Relaxed point defects in AlS (R3m)

Each is one defect in a periodic cell, named by the atoms that it adds and removes. Nearby atoms may have rearranged, and its site needn't be the most stable one. Unless it was free, the lattice is the bulk crystal's, which may come from another functional.

One interstitial Mn atom (Al24MnS24, charge +3, atomic moments summing to 2.3 μB), loosely relaxed in r2SCAN+rVV10:
49
Lattice="10.6898 0 0 1.7816 7.2004 7.939 5.3449 -5.1431 7.939" pbc="T T T"
Al 10.69 -0.011 2.442
Al 7.115 -0.058 2.486
Al 3.579 -0.019 2.467
S 8.917 -1.05 3.482
S 12.472 -1.038 3.464
S 10.681 2.048 3.478
S 3.583 2.055 3.479
S 7.135 2.089 3.458
S 5.344 -1 3.59
Mn 7.114 4.092 5.164
S 5.352 -3.074 6.726
S 8.906 -3.096 6.727
S 12.464 -3.084 6.703
S 3.583 0.032 6.701
S 10.673 0.029 6.7
S 12.462 3.111 6.704
S 7.13 0.003 6.805
S 5.43 3.136 6.791
S 8.8 3.13 6.811
S 7.131 6.101 6.825
Al 10.688 -2.043 7.715
Al 14.249 -2.037 7.715
Al 12.474 1.039 7.711
Al 7.13 -2.081 7.789
Al 5.335 0.996 7.829
Al 8.923 0.99 7.823
Al 3.537 4.153 7.76
Al 10.701 4.151 7.767
Al 7.109 4.126 8.082
Al 10.666 -2.093 10.298
Al 14.289 -2.088 10.303
Al 12.487 1.052 10.298
Al 7.129 -2.075 10.402
Al 10.675 4.092 10.389
Al 14.265 4.103 10.379
Al 5.367 1.056 10.463
Al 8.891 1.052 10.473
Al 7.118 4.099 10.638
S 10.779 -0.055 11.436
S 14.196 -0.054 11.442
S 12.474 3.067 11.393
S 7.129 -0.019 11.471
S 5.292 3.07 11.545
S 8.952 3.07 11.542
S 8.904 1.048 14.658
S 16.019 1.052 14.678
Al 7.121 2.078 15.699
Al 10.659 2.071 15.73
Al 14.276 2.102 15.744

One interstitial Mn atom (Al24MnS24, charge +1, atomic moments summing to 4.3 μB), loosely relaxed in r2SCAN+rVV10:
49
Lattice="10.6898 0 0 1.7816 7.2004 7.939 5.3449 -5.1431 7.939" pbc="T T T"
Al 10.688 -0.003 2.44
Al 7.108 -0.06 2.479
Al 3.578 -0.007 2.475
S 7.135 2.113 3.415
S 8.912 -1.029 3.506
S 12.47 -1.02 3.498
S 3.586 2.072 3.487
S 10.681 2.064 3.483
S 5.34 -0.994 3.6
Mn 7.025 4.094 5.143
S 5.352 -3.091 6.713
S 8.913 -3.12 6.718
S 12.473 -3.09 6.723
S 3.589 0.039 6.695
S 7.134 -0.034 6.74
S 10.661 0.032 6.708
S 12.466 3.111 6.724
S 5.398 3.107 6.827
S 8.849 3.118 6.795
S 7.126 6.067 6.858
Al 10.68 -2.041 7.711
Al 14.271 -2.026 7.717
Al 12.474 1.031 7.72
Al 7.132 -2.094 7.784
Al 5.386 0.97 7.844
Al 8.868 1.01 7.827
Al 3.524 4.149 7.817
Al 10.71 4.146 7.813
Al 7.138 4.016 8.105
Al 10.645 -2.063 10.274
Al 14.318 -2.039 10.288
Al 12.501 1.063 10.294
Al 7.129 -2.069 10.374
Al 5.408 1.06 10.402
Al 8.827 1.094 10.387
Al 10.685 4.108 10.405
Al 14.26 4.119 10.408
Al 7.129 4.092 10.608
S 10.747 -0.014 11.378
S 14.218 -0.024 11.432
S 12.476 3.068 11.422
S 7.135 -0.025 11.46
S 5.299 3.069 11.528
S 8.956 3.076 11.541
S 8.909 1.033 14.682
S 16.024 1.038 14.686
Al 7.122 2.069 15.728
Al 10.666 2.058 15.759
Al 14.275 2.079 15.753

One interstitial Mn atom (Al24MnS24, charge -1), relaxed in r2SCAN+rVV10:
49
Lattice="10.6898 0 0 1.7816 7.2004 7.939 5.3449 -5.1431 7.939" pbc="T T T"
Al 3.552 0.026 2.461
Al 7.128 -0.002 2.462
Al 10.699 -0.015 2.465
S 12.48 -1.058 3.487
S 5.34 -1.018 3.501
S 8.909 -1.039 3.503
S 7.152 2.048 3.496
S 10.684 2.037 3.502
S 3.567 2.088 3.484
S 3.555 -0.002 6.573
S 5.332 -3.106 6.774
S 8.901 -3.055 6.786
S 12.486 -3.097 6.771
S 7.124 0.027 6.766
S 10.68 0.026 6.769
S 5.364 3.075 6.765
S 8.901 3.103 6.766
S 12.448 3.076 6.761
S 3.566 6.147 6.786
Al 7.082 -2.026 7.828
Al 10.727 -2.027 7.825
Al 14.255 -1.97 7.761
Al 5.262 0.979 7.762
Al 8.901 1.04 7.807
Al 12.545 0.982 7.761
Al 3.56 4.046 7.825
Al 7.117 4.126 7.811
Al 10.689 4.106 7.812
Mn 14.254 -0.003 9.101
Al 7.087 -2.027 10.387
Al 10.735 -2.025 10.383
Al 14.263 -1.971 10.442
Al 5.269 0.979 10.441
Al 8.904 1.043 10.398
Al 12.549 0.979 10.437
Al 14.252 4.042 10.382
Al 7.122 4.125 10.4
Al 10.692 4.106 10.402
S 7.13 0.029 11.44
S 10.686 0.03 11.436
S 5.367 3.071 11.439
S 8.903 3.101 11.445
S 12.453 3.07 11.445
S 14.255 -0.003 11.629
S 12.461 1.041 14.711
S 16.032 1.021 14.715
Al 7.133 2.043 15.755
Al 10.674 2.085 15.75
Al 14.248 2.058 15.752

One interstitial Mn atom (Al24MnS24, charge -3), loosely relaxed in r2SCAN+rVV10:
49
Lattice="10.6898 0 0 1.7816 7.2004 7.939 5.3449 -5.1431 7.939" pbc="T T T"
Al 10.692 0.039 2.45
Al 7.147 0.055 2.444
Al 3.572 -0.009 2.453
S 3.591 2.07 3.442
S 12.482 -1.053 3.479
S 5.373 -1.038 3.473
S 8.918 -1.035 3.466
S 7.156 2.069 3.531
S 10.724 2.051 3.549
S 3.571 0.004 6.643
S 5.357 -3.083 6.718
S 12.473 -3.078 6.73
S 7.124 0.003 6.719
S 10.667 0.021 6.747
S 5.301 3.092 6.727
S 12.436 3.079 6.734
S 8.906 -3.068 6.823
S 8.878 3.101 6.798
S 3.541 6.159 6.809
S 10.676 6.171 6.808
Al 7.062 -2.007 7.829
Al 10.746 -2.011 7.82
Al 14.27 -2.024 7.807
Al 5.338 1.018 7.818
Al 8.869 1.026 7.826
Al 12.514 0.994 7.795
Al 3.526 4.045 7.834
Al 7.046 4.067 7.835
Al 10.692 4.08 7.825
Mn 14.279 -0.001 9.099
Al 7.087 -2.014 10.389
Al 10.77 -2.01 10.377
Al 14.296 -2.029 10.386
Al 5.358 1.013 10.384
Al 8.882 1.024 10.378
Al 12.532 0.994 10.403
Al 14.232 4.04 10.39
Al 7.063 4.06 10.383
Al 10.706 4.076 10.388
S 10.691 0.02 11.443
S 8.898 3.091 11.418
S 7.147 -0.001 11.492
S 5.321 3.085 11.492
S 12.448 3.067 11.482
S 14.283 -0.005 11.554
S 12.468 1.023 14.737
Al 7.1 2.111 15.772
Al 10.675 2.057 15.761
Al 14.247 2.112 15.762

One interstitial Mn atom (Al24MnS24, charge -2, atomic moments summing to 0.6 μB), relaxed in r2SCAN+rVV10:
49
Lattice="10.6898 0 0 1.7816 7.2004 7.939 5.3449 -5.1431 7.939" pbc="T T T"
Al 3.559 0.016 2.459
Al 7.137 0.031 2.455
Al 10.697 0.018 2.459
S 12.479 -1.056 3.477
S 5.353 -1.025 3.486
S 8.913 -1.036 3.482
S 10.702 2.046 3.533
S 3.577 2.084 3.466
S 7.15 2.059 3.521
S 3.56 -0.002 6.614
S 5.342 -3.093 6.741
S 12.475 -3.088 6.742
S 7.121 0.014 6.742
S 5.337 3.083 6.744
S 12.447 3.078 6.739
S 8.899 -3.058 6.805
S 10.674 0.02 6.752
S 8.893 3.096 6.788
S 3.555 6.151 6.8
Al 7.066 -2.016 7.83
Al 10.737 -2.02 7.821
Al 14.257 -2.003 7.791
Al 5.297 0.998 7.795
Al 8.889 1.02 7.814
Al 12.522 0.991 7.782
Al 3.546 4.038 7.828
Al 7.086 4.1 7.819
Al 10.699 4.092 7.816
Mn 14.262 -0.002 9.1
Al 7.083 -2.018 10.391
Al 10.754 -2.017 10.38
Al 14.276 -2.006 10.407
Al 5.312 0.997 10.41
Al 8.897 1.021 10.389
Al 12.536 0.991 10.413
Al 14.244 4.034 10.386
Al 7.096 4.099 10.395
Al 10.707 4.091 10.395
S 10.691 0.024 11.443
S 8.904 3.092 11.423
S 7.138 0.016 11.471
S 5.349 3.081 11.468
S 12.454 3.071 11.469
S 14.268 -0.005 11.585
S 12.464 1.034 14.727
S 16.028 1.025 14.733
Al 7.121 2.08 15.761
Al 10.673 2.076 15.756
Al 14.249 2.089 15.756

One interstitial Mn atom (Al24MnS24, atomic moments summing to 0.8 μB), relaxed in r2SCAN+rVV10:
49
Lattice="10.6898 0 0 1.7816 7.2004 7.939 5.3449 -5.1431 7.939" pbc="T T T"
Al 3.547 0.018 2.459
Al 7.127 -0.012 2.463
Al 10.689 -0.029 2.465
S 5.336 -1.019 3.5
S 8.905 -1.037 3.519
S 12.473 -1.039 3.509
S 7.112 2.04 3.517
S 10.677 2.04 3.486
S 3.553 2.076 3.505
S 3.59 -0.017 6.586
S 12.448 -3.105 6.745
S 5.355 3.109 6.738
S 8.902 3.101 6.748
S 5.326 -3.103 6.795
S 8.89 -3.065 6.767
S 7.135 0.025 6.787
S 10.697 0.02 6.784
S 12.458 3.072 6.784
Al 14.205 -2.027 7.714
Al 5.298 1.047 7.713
Al 7.104 -2.042 7.822
Al 10.691 -2.045 7.817
Al 12.562 0.976 7.755
Al 8.92 1.058 7.812
Al 3.561 4.091 7.817
Al 7.128 4.126 7.807
Al 10.678 4.11 7.812
Mn 14.312 -0.034 9.099
Al 7.107 -2.041 10.395
Al 10.697 -2.044 10.389
Al 12.565 0.977 10.449
Al 8.92 1.062 10.398
Al 7.131 4.124 10.402
Al 10.678 4.113 10.404
Al 14.253 4.09 10.39
Al 14.22 -2.025 10.492
Al 5.298 1.041 10.487
S 7.136 0.028 11.423
S 10.7 0.02 11.421
S 12.462 3.071 11.422
S 5.356 3.103 11.463
S 8.902 3.103 11.466
S 14.281 -0.017 11.619
S 8.902 1.019 14.703
S 12.46 1.039 14.707
S 16.029 1.019 14.701
Al 14.248 2.047 15.748
Al 10.67 2.075 15.745
Al 7.124 2.029 15.754

One interstitial Mn atom (Al24MnS24, charge +2, atomic moments summing to 4.6 μB), relaxed in r2SCAN+rVV10:
49
Lattice="10.6898 0 0 1.7816 7.2004 7.939 5.3449 -5.1431 7.939" pbc="T T T"
Al 10.69 -0.001 2.443
Al 7.124 -0.066 2.479
Al 3.562 -0.004 2.473
S 7.131 2.109 3.425
S 8.918 -1.029 3.518
S 12.466 -1.023 3.503
S 3.576 2.07 3.495
S 10.676 2.063 3.488
S 5.341 -0.982 3.592
Mn 7.114 4.091 5.107
S 5.361 -3.092 6.702
S 8.902 -3.113 6.708
S 12.466 -3.101 6.704
S 3.58 0.026 6.701
S 10.673 0.021 6.704
S 12.466 3.117 6.718
S 7.133 -0.003 6.771
S 8.841 3.117 6.847
S 7.132 6.086 6.847
S 5.412 3.118 6.85
Al 10.678 -2.059 7.702
Al 14.263 -2.055 7.694
Al 12.47 1.043 7.711
Al 7.131 -2.086 7.781
Al 5.344 0.975 7.824
Al 8.914 0.979 7.825
Al 3.526 4.15 7.812
Al 10.718 4.153 7.814
Al 7.129 4.111 8.101
Al 10.635 -2.091 10.271
Al 14.31 -2.087 10.268
Al 12.476 1.081 10.279
Al 7.125 -2.07 10.382
Al 5.385 1.062 10.432
Al 8.865 1.064 10.434
Al 10.681 4.113 10.416
Al 14.257 4.12 10.412
Al 7.125 4.112 10.645
S 10.739 -0.035 11.378
S 14.209 -0.034 11.381
S 12.471 3.066 11.428
S 7.127 -0.016 11.466
S 5.3 3.069 11.537
S 8.949 3.067 11.541
S 8.908 1.028 14.672
S 16.031 1.035 14.678
Al 7.127 2.072 15.719
Al 10.647 2.07 15.75
Al 14.296 2.085 15.749
